Relaxed structures: Fm-3m CaF2(110) on Fd-3m Bi2Sn2O7(110)

4 cells of CaF2(110) on 1 of Bi2Sn2O7(110), with [1-10] along [1-10]; the film is strained by −2.2% and −2.2% in the plane and +2.1% along its normal. The learned potential PET-MAD placed the film on the substrate, for up to three pairs of terminations. DFT then relaxed up to 6 Å on each side of the interface, with the rest of the substrate held and the rest of the film rigid, and the same atoms of each slab alone.

The interface (20 Bi, 40 Ca, 80 F, 70 O and 20 Sn atoms), relaxed in r2SCAN+rVV10:
230
Lattice="7.5026 0 0 0 10.6103 0 0 0 53.76" pbc="T T F"
O 1.162 7.92 7.391
O 5.667 8.4 7.461
Bi 3.982 9.717 7.777
Sn 7.355 9.354 7.944
O 1.327 0.117 8.141
O 5.915 0.245 8.204
Bi 1.624 6.994 9.215
O 3.705 0.93 9.336
O 3.426 8.52 9.45
Sn 1.729 1.243 9.745
O 4.085 4.672 9.667
O 7.471 2.264 9.765
O 7.377 5.555 9.811
O 0.13 8.498 9.776
Sn 5.66 1.369 9.856
Bi 5.396 6.329 9.89
O 2.171 2.694 11.142
O 1.603 10.588 11.314
O 5.955 10.568 11.251
O 5.252 2.572 11.389
Sn 3.759 3.959 11.55
Bi 0.252 4.082 11.48
Bi 3.635 9.12 11.682
Sn 7.491 9.263 11.661
O 5.225 5.378 11.93
O 2.199 5.226 11.995
O 1.601 8.015 12.003
O 5.96 7.955 11.97
O 3.751 0 13.489
Bi 1.876 1.326 13.489
Bi 5.627 1.326 13.489
O 0 2.653 13.489
O 3.751 3.116 13.489
O 0 5.769 13.489
Sn 1.876 6.631 13.489
Sn 5.627 6.631 13.489
O 3.751 7.494 13.489
O 0 10.147 13.489
O 2.203 5.305 15.037
O 5.299 5.305 15.037
O 1.548 7.958 15.037
O 5.955 7.958 15.037
Bi 0 3.979 15.365
Sn 3.751 3.979 15.365
Sn 0 9.284 15.365
Bi 3.751 9.284 15.365
O 1.548 0 15.692
O 5.955 0 15.692
O 2.203 2.653 15.692
O 5.299 2.653 15.692
O 3.751 0.463 17.241
Sn 1.876 1.326 17.241
Sn 5.627 1.326 17.241
O 0 2.189 17.241
O 3.751 4.842 17.241
O 0 5.305 17.241
Bi 1.876 6.631 17.241
Bi 5.627 6.631 17.241
O 3.751 7.958 17.241
O 0 8.421 17.241
O 1.548 0 18.788
O 5.955 0 18.788
O 2.203 2.653 18.788
O 5.299 2.653 18.788
Bi 0 3.979 19.116
Sn 3.751 3.979 19.116
Sn 0 9.284 19.116
Bi 3.751 9.284 19.116
O 2.203 5.305 19.444
O 5.299 5.305 19.444
O 1.548 7.958 19.444
O 5.955 7.958 19.444
Bi 1.703 1.151 20.897
O 0.004 5.778 20.945
O 3.663 10.601 20.944
Bi 5.451 1.599 21.012
O 7.426 2.628 20.963
Sn 1.862 6.604 21
Sn 5.664 6.611 20.964
O 3.756 7.463 21.028
O 0.132 10.125 20.986
O 3.868 3.226 21.06
O 5.973 8.036 22.432
O 2.208 5.211 22.485
O 5.246 5.439 22.596
O 1.523 7.925 22.554
Bi 3.941 9.119 22.733
Sn 0.034 9.306 22.853
Sn 3.789 4.026 23.023
Bi 0.296 3.979 23.111
O 1.535 0.085 23.153
O 5.242 2.586 23.209
O 5.908 10.503 23.264
O 2.209 2.834 23.586
Bi 5.497 6.342 24.648
Sn 5.676 1.276 24.687
O 7.477 2.173 24.749
O 7.487 5.413 24.708
Sn 1.801 1.232 24.761
O 3.729 8.178 24.771
O 0.186 8.646 24.766
O 4.061 4.817 24.873
Bi 1.689 7.013 24.869
O 3.753 0.815 25.097
O 5.981 0.206 26.405
O 1.458 0.255 26.476
Bi 4.043 9.385 26.641
Sn 0.043 9.354 26.749
O 1.587 7.995 26.848
O 5.876 8.202 26.929
F 3.799 2.683 28.587
F 0 10.475 28.589
F 3.839 0.1 28.715
Ca 1.925 1.403 28.678
Ca 5.689 1.444 28.712
F 0.064 2.609 28.677
F 0.044 5.423 28.661
F 3.815 5.498 28.673
F 3.78 8.121 28.726
Ca 1.905 6.743 28.809
Ca 5.706 6.761 28.808
F 0.064 8.04 28.966
Ca 0.057 4.074 30.543
Ca 3.803 4.086 30.516
F 1.888 0.126 30.596
F 5.716 0.14 30.628
F 1.945 2.725 30.602
F 5.668 2.74 30.608
F 1.923 5.403 30.672
F 5.688 5.411 30.673
F 1.972 8.053 30.74
F 5.631 8.058 30.726
Ca 0.049 9.363 30.75
Ca 3.801 9.401 30.694
F 0.058 0.108 32.623
F 3.799 0.11 32.586
Ca 1.93 1.467 32.593
Ca 5.679 1.465 32.6
F 0.053 2.785 32.57
F 3.806 2.789 32.576
F 0.055 5.383 32.597
F 3.804 5.382 32.59
Ca 1.937 6.711 32.627
Ca 5.673 6.709 32.625
F 0.05 8.066 32.636
F 3.807 8.085 32.646
F 1.93 0.129 34.557
F 5.681 0.129 34.557
F 1.93 2.746 34.557
F 5.681 2.746 34.557
Ca 0.054 4.09 34.557
Ca 3.805 4.09 34.557
F 1.93 5.434 34.557
F 5.681 5.434 34.557
F 1.93 8.051 34.557
F 5.681 8.051 34.557
Ca 0.054 9.395 34.557
Ca 3.805 9.395 34.557
F 0.054 0.093 36.516
F 3.806 0.093 36.516
Ca 1.93 1.438 36.516
Ca 5.681 1.438 36.516
F 0.054 2.781 36.516
F 3.805 2.781 36.516
F 0.054 5.399 36.516
F 3.806 5.399 36.516
Ca 1.93 6.743 36.516
Ca 5.681 6.743 36.516
F 0.054 8.086 36.516
F 3.805 8.086 36.516
F 1.93 0.129 38.475
F 5.681 0.129 38.475
F 1.93 2.746 38.475
F 5.681 2.746 38.475
Ca 0.054 4.09 38.475
Ca 3.805 4.09 38.475
F 1.93 5.434 38.475
F 5.681 5.434 38.475
F 1.93 8.051 38.475
F 5.681 8.051 38.475
Ca 0.054 9.395 38.475
Ca 3.805 9.395 38.475
F 0.054 0.093 40.434
F 3.806 0.093 40.434
Ca 1.93 1.438 40.434
Ca 5.681 1.438 40.434
F 0.054 2.781 40.434
F 3.805 2.781 40.434
F 0.054 5.399 40.434
F 3.806 5.399 40.434
Ca 1.93 6.743 40.434
Ca 5.681 6.743 40.434
F 0.054 8.086 40.434
F 3.805 8.086 40.434
F 1.931 0.131 42.402
F 5.682 0.131 42.402
F 1.931 2.742 42.403
F 5.682 2.742 42.403
Ca 0.055 4.089 42.373
Ca 3.806 4.089 42.373
F 1.931 5.436 42.402
F 5.682 5.436 42.402
F 1.931 8.047 42.403
F 5.682 8.047 42.403
Ca 0.055 9.395 42.373
Ca 3.806 9.395 42.373
F 0.056 0.097 44.33
F 3.807 0.097 44.33
F 0.056 2.775 44.33
F 3.807 2.775 44.33
F 0.056 5.402 44.33
F 3.807 5.402 44.33
F 0.056 8.08 44.33
F 3.807 8.08 44.33
Ca 1.931 1.436 44.426
Ca 5.682 1.436 44.426
Ca 1.931 6.741 44.426
Ca 5.682 6.741 44.426
Ca 0.057 4.088 46.152
Ca 3.808 4.088 46.152
Ca 0.057 9.393 46.152
Ca 3.808 9.393 46.152
F 1.933 0.07 46.331
F 5.685 0.07 46.331
F 1.933 2.799 46.338
F 5.684 2.799 46.338
F 1.933 5.375 46.331
F 5.685 5.375 46.331
F 1.933 8.104 46.338
F 5.684 8.104 46.338

The strained slab of Fm-3m CaF2(110) alone (40 Ca and 80 F atoms), relaxed in r2SCAN+rVV10:
120
Lattice="7.5026 0 0 0 10.6103 0 0 0 30.72" pbc="T T F"
F 0.06 0.174 6.545
F 3.812 0.176 6.545
F 0.06 2.757 6.546
F 3.812 2.755 6.546
F 0.06 5.479 6.544
F 3.812 5.481 6.545
F 0.06 8.062 6.545
F 3.812 8.06 6.547
Ca 1.936 1.466 6.71
Ca 5.688 1.466 6.71
Ca 1.935 6.771 6.71
Ca 5.688 6.771 6.71
Ca 0.06 4.118 8.445
Ca 3.811 4.119 8.444
Ca 0.06 9.424 8.444
Ca 3.811 9.423 8.444
F 1.936 0.152 8.536
F 5.687 0.152 8.536
F 1.936 2.78 8.536
F 5.687 2.78 8.536
F 1.935 5.457 8.536
F 5.687 5.457 8.536
F 1.935 8.085 8.536
F 5.687 8.085 8.536
F 0.059 0.121 10.461
F 3.811 0.121 10.461
Ca 1.935 1.466 10.491
Ca 5.686 1.466 10.491
F 0.06 2.811 10.461
F 3.811 2.811 10.461
F 0.059 5.426 10.461
F 3.811 5.426 10.461
Ca 1.935 6.771 10.491
Ca 5.686 6.771 10.491
F 0.06 8.116 10.461
F 3.811 8.116 10.461
F 1.935 0.157 12.422
F 5.686 0.157 12.422
F 1.935 2.775 12.422
F 5.686 2.775 12.422
Ca 0.059 4.119 12.422
Ca 3.81 4.119 12.422
F 1.935 5.462 12.422
F 5.686 5.462 12.422
F 1.935 8.08 12.422
F 5.686 8.08 12.422
Ca 0.059 9.424 12.422
Ca 3.81 9.424 12.422
F 0.059 0.122 14.381
F 3.811 0.122 14.381
Ca 1.935 1.466 14.381
Ca 5.686 1.466 14.381
F 0.059 2.81 14.381
F 3.81 2.81 14.381
F 0.059 5.427 14.381
F 3.811 5.427 14.381
Ca 1.935 6.771 14.381
Ca 5.686 6.771 14.381
F 0.059 8.115 14.381
F 3.81 8.115 14.381
F 1.935 0.157 16.34
F 5.686 0.157 16.34
F 1.935 2.775 16.34
F 5.686 2.775 16.34
Ca 0.059 4.119 16.34
Ca 3.81 4.119 16.34
F 1.935 5.462 16.34
F 5.686 5.462 16.34
F 1.935 8.08 16.34
F 5.686 8.08 16.34
Ca 0.059 9.424 16.34
Ca 3.81 9.424 16.34
F 0.059 0.122 18.299
F 3.811 0.122 18.299
Ca 1.935 1.466 18.3
Ca 5.686 1.466 18.3
F 0.059 2.81 18.3
F 3.81 2.81 18.3
F 0.059 5.427 18.299
F 3.811 5.427 18.299
Ca 1.935 6.771 18.3
Ca 5.686 6.771 18.3
F 0.059 8.115 18.3
F 3.81 8.115 18.3
Ca 0.06 4.118 20.238
Ca 3.811 4.118 20.238
Ca 0.06 9.423 20.238
Ca 3.811 9.423 20.238
F 1.935 0.159 20.267
F 5.687 0.159 20.267
F 1.936 2.771 20.268
F 5.687 2.771 20.268
F 1.935 5.464 20.267
F 5.687 5.464 20.267
F 1.936 8.076 20.268
F 5.687 8.076 20.268
F 0.061 0.126 22.195
F 3.812 0.126 22.195
F 0.06 2.804 22.195
F 3.812 2.804 22.195
F 0.061 5.431 22.195
F 3.812 5.431 22.195
F 0.06 8.109 22.195
F 3.812 8.109 22.195
Ca 1.936 1.465 22.291
Ca 5.687 1.465 22.291
Ca 1.936 6.77 22.291
Ca 5.687 6.77 22.291
Ca 0.062 4.116 24.017
Ca 3.813 4.116 24.017
Ca 0.062 9.421 24.017
Ca 3.813 9.421 24.017
F 1.938 0.099 24.196
F 5.69 0.099 24.196
F 1.938 2.828 24.203
F 5.689 2.828 24.203
F 1.938 5.404 24.196
F 5.69 5.404 24.196
F 1.938 8.133 24.203
F 5.689 8.133 24.203
